Relaxed structures from a DFT study of the ligand transfer F* + GaCl3 → Cl* + GaFCl2, which hands Cl to the added Al atom (originally bonded to 5 F) on α-AlF3(01-12) with one added AlF3 unit

They can include metastable forms and reference structures, such as a clean host or a free molecule. Learned potentials proposed many of the starting structures, and made any amorphous part.

A slab (Al49Cl3F147Ga), relaxed in r2SCAN+rVV10 with the first 56 atoms held:
200
Lattice="13.872 0 0 0.5614 13.8607 0 0 0 27.5" pbc="T T F"
F 6.68 0.451 6
F 13.616 0.451 6.001
F 3.353 3.916 6
F 10.285 3.914 6.001
F 6.958 7.379 6.001
F 13.898 7.383 6
F 3.633 10.847 6
F 10.57 10.849 6
F 1.965 0.369 7.363
F 8.901 0.369 7.363
F 3.991 1.794 7.396
F 10.927 1.794 7.397
F 5.574 3.834 7.363
F 12.509 3.834 7.362
F 0.663 5.26 7.395
F 7.6 5.259 7.396
F 2.246 7.3 7.363
F 9.181 7.299 7.362
F 4.272 8.725 7.396
F 11.207 8.725 7.395
F 5.854 10.765 7.363
F 12.791 10.765 7.363
F 0.944 12.19 7.396
F 7.88 12.19 7.396
Al 0.153 0.141 7.579
Al 7.089 0.141 7.579
Al 3.762 3.606 7.579
Al 10.697 3.606 7.58
Al 0.434 7.072 7.579
Al 7.37 7.071 7.579
Al 4.042 10.536 7.579
Al 10.978 10.537 7.579
Al 3.605 0.18 7.966
Al 10.541 0.18 7.967
Al 0.277 3.646 7.966
Al 7.214 3.645 7.967
Al 3.886 7.111 7.966
Al 10.822 7.111 7.965
Al 0.559 10.576 7.966
Al 7.494 10.576 7.966
F 6.93 1.913 8.076
F 13.866 1.913 8.076
F 2.002 3.298 8.083
F 8.938 3.297 8.086
F 3.603 5.378 8.076
F 10.539 5.378 8.075
F 5.611 6.763 8.085
F 12.546 6.763 8.082
F 7.211 8.843 8.075
F 14.147 8.843 8.077
F 2.283 10.227 8.084
F 9.219 10.228 8.083
F 3.883 12.308 8.076
F 10.819 12.308 8.077
F 5.891 13.693 8.084
F 12.827 13.693 8.084
F 4.073 3.347 9.449
F 0.818 6.841 9.4
F 4.415 10.252 9.42
F 11.351 10.279 9.428
F 8.042 13.726 9.418
F 11.009 3.366 9.453
F 7.723 6.819 9.46
F 1.081 13.782 9.463
F 3.291 0.62 9.604
F 10.257 0.597 9.63
F 13.908 4.025 9.609
F 6.973 4.09 9.61
F 3.582 7.529 9.617
F 10.494 7.527 9.61
F 7.18 10.977 9.622
F 14.116 10.957 9.623
F 5.475 0.586 10.847
F 4.562 12.386 10.833
F 7.655 1.999 10.877
F 4.263 5.461 10.888
F 11.203 5.48 10.931
F 5.728 7.52 10.933
F 12.655 7.587 10.863
F 2.401 10.971 10.889
F 9.335 10.998 10.887
F 11.504 12.416 10.906
F 12.41 0.611 10.951
F 0.947 8.938 10.953
F 7.863 8.931 10.954
Al 7.225 0.265 11.134
F 0.707 2.016 11.087
F 2.133 4.06 11.108
F 9.077 4.079 11.08
Al 0.53 7.214 11.12
Al 4.151 10.654 11.135
Al 11.089 10.679 11.147
Al 0.286 0.254 11.226
Al 3.903 3.718 11.207
Al 10.828 3.735 11.219
Al 7.472 7.188 11.216
Al 3.758 0.254 11.303
Al 7.341 3.725 11.334
Al 0.376 3.772 11.344
Al 10.943 7.224 11.337
Al 10.693 0.284 11.384
F 13.943 5.54 11.436
Al 4.007 7.189 11.351
Al 0.686 10.664 11.377
Al 7.622 10.666 11.363
F 5.623 3.318 11.473
F 12.531 3.336 11.478
F 3.507 2.001 11.647
F 7.065 5.473 11.634
F 2.247 6.859 11.583
F 9.199 6.869 11.617
F 3.759 8.959 11.617
F 10.673 8.987 11.601
F 12.8 10.336 11.631
F 5.864 10.352 11.622
F 7.377 12.435 11.614
F 14.304 12.4 11.585
F 2.586 13.761 11.594
F 9.494 13.796 11.625
F 10.402 2.034 11.653
F 6.894 0.729 12.884
F 14.107 7.508 12.907
F 3.838 11.132 12.877
F 10.784 11.157 12.886
F 13.885 0.494 12.983
F 10.815 4.129 13.021
F 3.926 4.162 12.96
F 11.35 6.992 13.04
F 7.196 7.564 12.985
F 4.786 13.751 12.995
F 11.067 0.036 13.117
F 7.52 3.412 13.082
F 0.389 3.911 13.098
F 4.374 6.916 13.063
F 1.061 10.425 13.116
F 8.002 10.408 13.085
F 2.194 0.643 14.253
F 4.344 2.038 14.327
F 2.343 7.517 14.337
F 9.047 0.637 14.428
F 9.302 7.622 14.378
F 4.513 9.043 14.402
F 11.479 9.105 14.369
F 5.973 11.032 14.441
F 8.15 12.515 14.403
Al 7.317 0.373 14.522
F 2.224 3.401 14.46
F 7.801 5.515 14.49
Al 4.24 10.774 14.519
Al 11.186 10.831 14.535
F 12.936 11.05 14.493
F 11.249 2.159 14.575
Al 0.623 7.317 14.582
F 1.273 12.509 14.605
Al 3.91 0.33 14.729
Al 0.429 0.396 14.738
F 13.916 2.134 14.688
Al 3.953 3.776 14.718
Al 7.581 7.294 14.715
Al 10.923 3.888 14.795
Al 11.05 7.383 14.846
F 9.206 3.47 14.867
Al 0.536 3.812 14.884
Al 7.462 3.771 14.857
F 5.713 4.051 14.852
Al 4.098 7.278 14.878
Al 7.753 10.769 14.915
Al 10.834 0.402 14.966
F 0.922 5.59 14.992
F 10.63 5.621 14.996
Al 0.826 10.779 14.983
F 5.667 0.044 15.119
F 12.669 4.198 15.111
F 3.715 5.495 15.091
F 5.872 6.971 15.097
F 12.838 7.006 15.05
F 0.509 8.961 15.142
F 7.38 9.01 15.128
F 2.637 10.453 15.138
F 9.558 10.471 15.105
F 4.112 12.457 15.12
F 12.605 0.071 15.196
F 7.153 2 15.189
F 11.039 12.462 15.151
F 1.062 0.818 16.416
F 3.498 0.836 16.39
F 3.571 3.257 16.424
F 10.441 0.765 16.547
F 3.749 7.706 16.451
F 10.883 7.781 16.459
F 7.473 11.229 16.492
F 1.047 3.375 16.565
F 7.524 4.041 16.623
F 0.535 11.075 16.592
Al 2.28 2.064 16.988
Cl 8.126 6.972 17.098
Cl 10.636 3.983 17.312
Ga 8.707 4.954 17.788
F 2.33 2.031 18.615
Cl 8.153 4.619 19.779

A slab (Al49Cl3F147Ga), relaxed in r2SCAN+rVV10 with the first 56 atoms held:
200
Lattice="13.872 0 0 0.5614 13.8607 0 0 0 27.5" pbc="T T F"
F 6.68 0.451 6
F 13.616 0.451 6.001
F 3.353 3.916 6
F 10.285 3.914 6.001
F 6.958 7.379 6.001
F 13.898 7.383 6
F 3.633 10.847 6
F 10.57 10.849 6
F 1.965 0.369 7.363
F 8.901 0.369 7.363
F 3.991 1.794 7.396
F 10.927 1.794 7.397
F 5.574 3.834 7.363
F 12.509 3.834 7.362
F 0.663 5.26 7.395
F 7.6 5.259 7.396
F 2.246 7.3 7.363
F 9.181 7.299 7.362
F 4.272 8.725 7.396
F 11.207 8.725 7.395
F 5.854 10.765 7.363
F 12.791 10.765 7.363
F 0.944 12.19 7.396
F 7.88 12.19 7.396
Al 0.153 0.141 7.579
Al 7.089 0.141 7.579
Al 3.762 3.606 7.579
Al 10.697 3.606 7.58
Al 0.434 7.072 7.579
Al 7.37 7.071 7.579
Al 4.042 10.536 7.579
Al 10.978 10.537 7.579
Al 3.605 0.18 7.966
Al 10.541 0.18 7.967
Al 0.277 3.646 7.966
Al 7.214 3.645 7.967
Al 3.886 7.111 7.966
Al 10.822 7.111 7.965
Al 0.559 10.576 7.966
Al 7.494 10.576 7.966
F 6.93 1.913 8.076
F 13.866 1.913 8.076
F 2.002 3.298 8.083
F 8.938 3.297 8.086
F 3.603 5.378 8.076
F 10.539 5.378 8.075
F 5.611 6.763 8.085
F 12.546 6.763 8.082
F 7.211 8.843 8.075
F 14.147 8.843 8.077
F 2.283 10.227 8.084
F 9.219 10.228 8.083
F 3.883 12.308 8.076
F 10.819 12.308 8.077
F 5.891 13.693 8.084
F 12.827 13.693 8.084
F 11.039 3.357 9.422
F 0.813 6.848 9.408
F 7.74 6.796 9.421
F 4.406 10.251 9.415
F 4.088 3.348 9.458
F 11.332 10.285 9.452
F 8.025 13.749 9.457
F 1.091 13.78 9.453
F 3.311 0.622 9.606
F 10.243 0.601 9.617
F 6.95 4.045 9.629
F 13.882 4.018 9.61
F 3.559 7.53 9.612
F 10.5 7.538 9.612
F 14.137 10.948 9.628
F 7.186 11.01 9.607
F 4.565 12.383 10.834
F 5.484 0.593 10.906
F 12.414 0.619 10.905
F 4.261 5.465 10.878
F 11.201 5.497 10.89
F 5.719 7.516 10.87
F 12.657 7.593 10.89
F 7.867 8.934 10.871
F 2.409 10.979 10.925
F 11.507 12.407 10.907
F 7.645 1.998 10.973
F 9.067 4.093 10.973
F 0.966 8.934 10.98
F 9.339 10.991 10.963
F 0.685 2.024 11.087
F 2.119 4.056 11.079
Al 0.532 7.215 11.133
Al 7.468 7.191 11.135
Al 4.153 10.653 11.131
Al 0.283 0.254 11.212
Al 7.229 0.262 11.215
Al 3.901 3.722 11.214
Al 10.806 3.747 11.152
Al 11.107 10.676 11.199
Al 3.762 0.257 11.309
Al 10.695 0.288 11.346
Al 0.366 3.776 11.347
Al 4.001 7.187 11.34
Al 10.943 7.228 11.349
Al 7.611 10.663 11.319
Al 7.355 3.73 11.392
F 13.939 5.544 11.434
Al 0.691 10.664 11.391
F 12.503 3.377 11.512
F 3.505 2.006 11.646
F 10.399 2.052 11.61
F 5.628 3.358 11.563
F 7.075 5.499 11.621
F 2.246 6.855 11.599
F 9.185 6.885 11.61
F 3.759 8.956 11.614
F 10.673 8.977 11.627
F 5.861 10.324 11.575
F 12.823 10.311 11.624
F 7.369 12.411 11.631
F 14.299 12.401 11.578
F 2.586 13.765 11.577
F 9.511 13.781 11.622
F 3.835 4.193 12.946
F 10.672 4.23 12.927
F 14.093 7.488 12.935
F 7.14 7.648 12.878
F 3.914 11.124 12.896
F 11.122 0.05 13.042
F 0.029 0.491 12.965
F 6.942 0.634 12.992
F 10.892 11.098 12.952
F 4.771 13.738 12.995
F 7.689 3.502 13.132
F 0.378 3.926 13.109
F 4.386 6.919 13.056
F 11.323 6.975 13.072
F 7.854 10.335 13.056
F 1.062 10.434 13.137
F 2.196 0.651 14.239
F 4.326 2.047 14.307
F 11.269 2.197 14.315
F 9.082 0.684 14.356
F 2.332 7.498 14.368
F 9.272 7.604 14.368
F 4.523 9.04 14.361
F 2.217 3.42 14.485
F 7.866 5.587 14.492
Al 7.541 7.3 14.521
F 11.5 9.088 14.481
F 8.09 12.437 14.459
Al 10.918 3.893 14.612
Al 0.602 7.318 14.613
Al 4.221 10.763 14.554
F 12.956 11.082 14.56
F 1.306 12.503 14.622
Al 3.913 0.344 14.719
Al 0.444 0.393 14.723
Al 7.374 0.358 14.714
F 13.919 2.129 14.675
Al 3.974 3.786 14.702
F 5.719 4.082 14.661
Al 11.213 10.838 14.692
F 5.975 10.984 14.737
Al 10.861 0.461 14.838
Al 7.756 10.694 14.825
Al 0.526 3.802 14.898
Al 4.102 7.272 14.872
Al 11.023 7.368 14.899
F 9.495 10.404 14.892
Al 7.484 3.829 15.001
F 0.874 5.586 15.017
Al 0.827 10.788 15.014
F 10.958 12.564 14.995
F 5.635 0.041 15.127
F 12.617 0.055 15.114
F 9.303 3.502 15.112
F 12.62 4.137 15.135
F 3.73 5.508 15.108
F 10.682 5.573 15.083
F 5.907 6.977 15.087
F 12.815 7.027 15.127
F 4.091 12.455 15.108
F 7.152 2.051 15.165
F 7.396 8.944 15.166
F 0.506 8.965 15.165
F 2.636 10.421 15.164
F 1.064 0.822 16.403
F 3.493 0.835 16.384
F 10.638 0.956 16.419
F 3.584 3.259 16.413
F 3.805 7.761 16.438
F 10.675 7.726 16.49
F 1.034 3.372 16.576
F 7.36 4.234 16.61
F 7.793 10.977 16.586
F 0.582 11.068 16.635
Al 2.29 2.071 16.979
Cl 8.511 13.839 17.078
Cl 11.057 10.886 17.217
Ga 9.104 11.799 17.714
F 2.331 2.026 18.606
Cl 8.568 11.414 19.702

A slab (Al49Cl3F147Ga), relaxed in r2SCAN+rVV10 with the first 56 atoms held:
200
Lattice="13.872 0 0 0.5614 13.8607 0 0 0 27.5" pbc="T T F"
F 6.68 0.451 6
F 13.616 0.451 6.001
F 3.353 3.916 6
F 10.285 3.914 6.001
F 6.958 7.379 6.001
F 13.898 7.383 6
F 3.633 10.847 6
F 10.57 10.849 6
F 1.965 0.369 7.363
F 8.901 0.369 7.363
F 3.991 1.794 7.396
F 10.927 1.794 7.397
F 5.574 3.834 7.363
F 12.509 3.834 7.362
F 0.663 5.26 7.395
F 7.6 5.259 7.396
F 2.246 7.3 7.363
F 9.181 7.299 7.362
F 4.272 8.725 7.396
F 11.207 8.725 7.395
F 5.854 10.765 7.363
F 12.791 10.765 7.363
F 0.944 12.19 7.396
F 7.88 12.19 7.396
Al 0.153 0.141 7.579
Al 7.089 0.141 7.579
Al 3.762 3.606 7.579
Al 10.697 3.606 7.58
Al 0.434 7.072 7.579
Al 7.37 7.071 7.579
Al 4.042 10.536 7.579
Al 10.978 10.537 7.579
Al 3.605 0.18 7.966
Al 10.541 0.18 7.967
Al 0.277 3.646 7.966
Al 7.214 3.645 7.967
Al 3.886 7.111 7.966
Al 10.822 7.111 7.965
Al 0.559 10.576 7.966
Al 7.494 10.576 7.966
F 6.93 1.913 8.076
F 13.866 1.913 8.076
F 2.002 3.298 8.083
F 8.938 3.297 8.086
F 3.603 5.378 8.076
F 10.539 5.378 8.075
F 5.611 6.763 8.085
F 12.546 6.763 8.082
F 7.211 8.843 8.075
F 14.147 8.843 8.077
F 2.283 10.227 8.084
F 9.219 10.228 8.083
F 3.883 12.308 8.076
F 10.819 12.308 8.077
F 5.891 13.693 8.084
F 12.827 13.693 8.084
F 11.037 3.353 9.425
F 0.813 6.848 9.406
F 7.742 6.801 9.42
F 4.416 10.252 9.42
F 11.352 10.271 9.429
F 4.09 3.35 9.456
F 1.082 13.783 9.457
F 8.025 13.751 9.462
F 3.309 0.623 9.603
F 10.254 0.601 9.624
F 6.949 4.045 9.628
F 13.877 4.018 9.609
F 3.559 7.532 9.611
F 10.496 7.542 9.61
F 7.174 10.998 9.612
F 14.124 10.95 9.626
F 4.569 12.384 10.834
F 5.487 0.594 10.909
F 12.408 0.616 10.934
F 4.261 5.47 10.875
F 11.195 5.494 10.89
F 5.72 7.521 10.865
F 12.652 7.595 10.883
F 7.871 8.936 10.88
F 2.411 10.974 10.906
F 9.339 10.989 10.891
F 11.513 12.409 10.886
F 7.645 1.999 10.981
F 9.069 4.088 10.97
F 0.95 8.937 10.968
F 0.682 2.026 11.09
F 2.116 4.061 11.067
Al 0.53 7.216 11.128
Al 7.466 7.195 11.134
Al 4.16 10.655 11.137
Al 11.099 10.68 11.145
Al 0.283 0.256 11.218
Al 7.23 0.262 11.225
Al 3.898 3.728 11.211
Al 10.805 3.742 11.156
Al 3.761 0.261 11.303
Al 0.365 3.779 11.346
Al 4.003 7.19 11.34
Al 10.94 7.227 11.341
Al 7.623 10.664 11.331
Al 10.694 0.282 11.368
Al 7.354 3.734 11.389
F 13.934 5.546 11.429
Al 0.693 10.667 11.382
F 12.503 3.376 11.513
F 3.502 2.011 11.635
F 10.403 2.044 11.631
F 5.626 3.365 11.567
F 7.075 5.505 11.613
F 2.245 6.861 11.595
F 9.185 6.892 11.608
F 3.765 8.957 11.611
F 10.678 8.988 11.618
F 5.876 10.331 11.613
F 12.806 10.336 11.638
F 7.381 12.407 11.636
F 14.303 12.401 11.579
F 2.583 13.768 11.574
F 9.515 13.774 11.622
F 3.818 4.202 12.938
F 10.676 4.218 12.935
F 14.092 7.493 12.926
F 7.137 7.656 12.876
F 3.892 11.115 12.891
F 10.783 11.16 12.887
F 13.884 0.493 12.968
F 6.966 0.622 13.002
F 4.762 13.752 12.982
F 7.701 3.531 13.123
F 0.377 3.935 13.106
F 4.391 6.929 13.056
F 11.324 6.966 13.059
F 1.085 10.426 13.117
F 7.977 10.354 13.072
F 11.643 13.855 13.086
F 2.18 0.669 14.221
F 4.318 2.061 14.293
F 9.278 7.606 14.346
F 9.084 0.601 14.436
F 11.237 2.173 14.357
F 2.332 7.502 14.358
F 4.515 9.048 14.38
F 11.476 9.102 14.391
F 2.21 3.428 14.485
F 7.864 5.605 14.497
Al 7.542 7.317 14.52
Al 11.214 10.841 14.53
F 12.953 11.054 14.451
F 8.107 12.444 14.486
Al 10.909 3.882 14.624
F 5.71 4.106 14.634
Al 0.605 7.323 14.604
Al 4.232 10.778 14.555
F 5.994 10.993 14.622
F 1.296 12.511 14.595
Al 0.439 0.401 14.724
Al 3.893 0.357 14.703
F 13.908 2.136 14.669
Al 3.968 3.797 14.697
Al 7.348 0.363 14.752
Al 10.854 0.421 14.91
Al 0.52 3.806 14.896
Al 4.101 7.283 14.877
Al 11.023 7.368 14.875
Al 7.792 10.716 14.856
Al 7.471 3.848 14.991
F 0.863 5.594 15.016
Al 0.833 10.791 14.979
F 5.606 0.039 15.093
F 12.616 0.062 15.139
F 7.14 2.079 15.101
F 9.289 3.519 15.122
F 12.612 4.136 15.131
F 3.727 5.519 15.1
F 10.684 5.578 15.087
F 5.91 7.006 15.093
F 12.811 7.048 15.106
F 0.509 8.972 15.145
F 9.572 10.462 15.085
F 4.07 12.473 15.061
F 7.435 8.962 15.157
F 2.635 10.441 15.167
F 11.061 12.462 15.18
F 1.059 0.831 16.398
F 3.479 0.861 16.359
F 3.581 3.278 16.409
F 3.788 7.751 16.445
F 10.606 0.94 16.475
F 10.704 7.803 16.451
F 1.026 3.38 16.573
F 7.326 4.239 16.601
F 7.633 10.992 16.583
F 0.5 11.088 16.579
Al 2.288 2.086 16.976
Cl 7.756 0.096 17.101
Cl 5.172 12.209 18.005
Ga 7.292 12.201 18.034
F 2.332 2.038 18.602
Cl 8.416 11.505 19.661
